Relaxed surfaces of V33B16Cr3As6 (I4)

Miller indices refer to the conventional cell with roughly a = 5.7 Å, c = 38.3 Å. A slab's termination, or an adsorbate's site, needn't be the most stable one. Unless it was free, the lattice is the bulk crystal's, which may come from another functional.

A (001) slab (6 As, 16 B, 3 Cr and 33 V atoms), relaxed in r2SCAN with the first 26 atoms held:
58
Lattice="5.7392 0 0 0 5.7392 0 0 0 32.4663" pbc="T T F"
As 0 0 12.665
As 2.87 2.87 12.683
V 1.887 0.968 13.921
V 4.771 1.887 13.921
V 0.968 3.853 13.921
V 3.853 4.771 13.921
Cr 0 0 15.378
B 3.529 0.653 15.364
B 0.653 2.21 15.364
V 2.87 2.87 15.369
B 5.087 3.529 15.364
B 2.21 5.087 15.364
V 1.849 1.004 16.857
V 4.735 1.849 16.857
V 1.004 3.891 16.857
V 3.891 4.735 16.857
Cr 0 0 18.334
B 3.53 0.653 18.349
B 0.653 2.21 18.349
V 2.87 2.87 18.347
B 5.087 3.53 18.349
B 2.21 5.087 18.349
V 1.888 0.969 19.793
V 4.77 1.888 19.793
V 0.969 3.851 19.793
V 3.851 4.77 19.793
As 0 0 7.278
As 2.87 2.87 7.28
V 3.902 1.032 8.554
V 1.032 1.837 8.554
V 4.707 3.902 8.554
V 1.837 4.707 8.554
V 0 0 9.984
B 2.223 0.646 9.964
B 5.093 2.223 9.964
V 2.87 2.87 9.986
B 0.646 3.516 9.964
B 3.516 5.093 9.964
V 3.84 0.972 11.443
V 0.972 1.899 11.443
V 4.767 3.84 11.443
V 1.899 4.767 11.443
As 0 0 21.044
As 2.87 2.87 21.043
V 3.836 0.956 22.268
V 0.956 1.903 22.268
V 4.784 3.836 22.268
V 1.903 4.784 22.268
V 2.87 2.87 23.75
Cr 0 0 23.762
B 2.21 0.653 23.752
B 5.087 2.21 23.752
B 0.653 3.529 23.752
B 3.529 5.087 23.752
V 3.896 0.998 25.144
V 0.998 1.844 25.144
V 4.741 3.896 25.144
V 1.844 4.741 25.144

A (001) slab (6 As, 16 B, 3 Cr and 33 V atoms), relaxed in r2SCAN with the first 28 atoms held:
58
Lattice="5.7392 0 0 0 5.7392 0 0 0 32.4514" pbc="T T F"
As 0 0 12.676
As 2.87 2.87 12.658
V 1.91 0.962 13.888
V 4.778 1.91 13.888
V 0.962 3.83 13.888
V 3.83 4.778 13.888
V 0 0 15.364
B 3.536 0.667 15.359
B 0.667 2.203 15.359
V 2.87 2.87 15.359
B 5.073 3.536 15.359
B 2.203 5.073 15.359
V 1.908 0.96 16.828
V 4.779 1.908 16.828
V 0.96 3.831 16.828
V 3.831 4.779 16.828
As 2.87 2.87 18.043
As 0 0 18.061
V 3.837 0.983 19.299
V 0.983 1.902 19.299
V 4.756 3.837 19.299
V 1.902 4.756 19.299
V 0 0 20.747
B 2.217 0.66 20.742
B 5.079 2.217 20.742
B 0.66 3.522 20.742
B 3.522 5.079 20.742
Cr 2.87 2.87 20.756
As 0 0 7.277
As 2.87 2.87 7.274
V 3.904 1.031 8.552
V 1.031 1.835 8.552
V 4.708 3.904 8.552
V 1.835 4.708 8.552
Cr 0 0 9.948
B 2.216 0.644 9.953
B 5.095 2.216 9.953
V 2.87 2.87 9.975
B 0.644 3.523 9.953
B 3.523 5.095 9.953
V 3.848 0.963 11.426
V 0.963 1.891 11.426
V 4.776 3.848 11.426
V 1.891 4.776 11.426
V 3.875 1.025 22.231
V 1.025 1.864 22.231
V 4.715 3.875 22.231
V 1.864 4.715 22.231
V 0 0 23.739
B 2.229 0.642 23.747
B 5.097 2.229 23.747
Cr 2.87 2.87 23.729
B 0.642 3.51 23.747
B 3.51 5.097 23.747
V 3.875 1.043 25.12
V 1.043 1.864 25.12
V 4.696 3.875 25.12
V 1.864 4.696 25.12
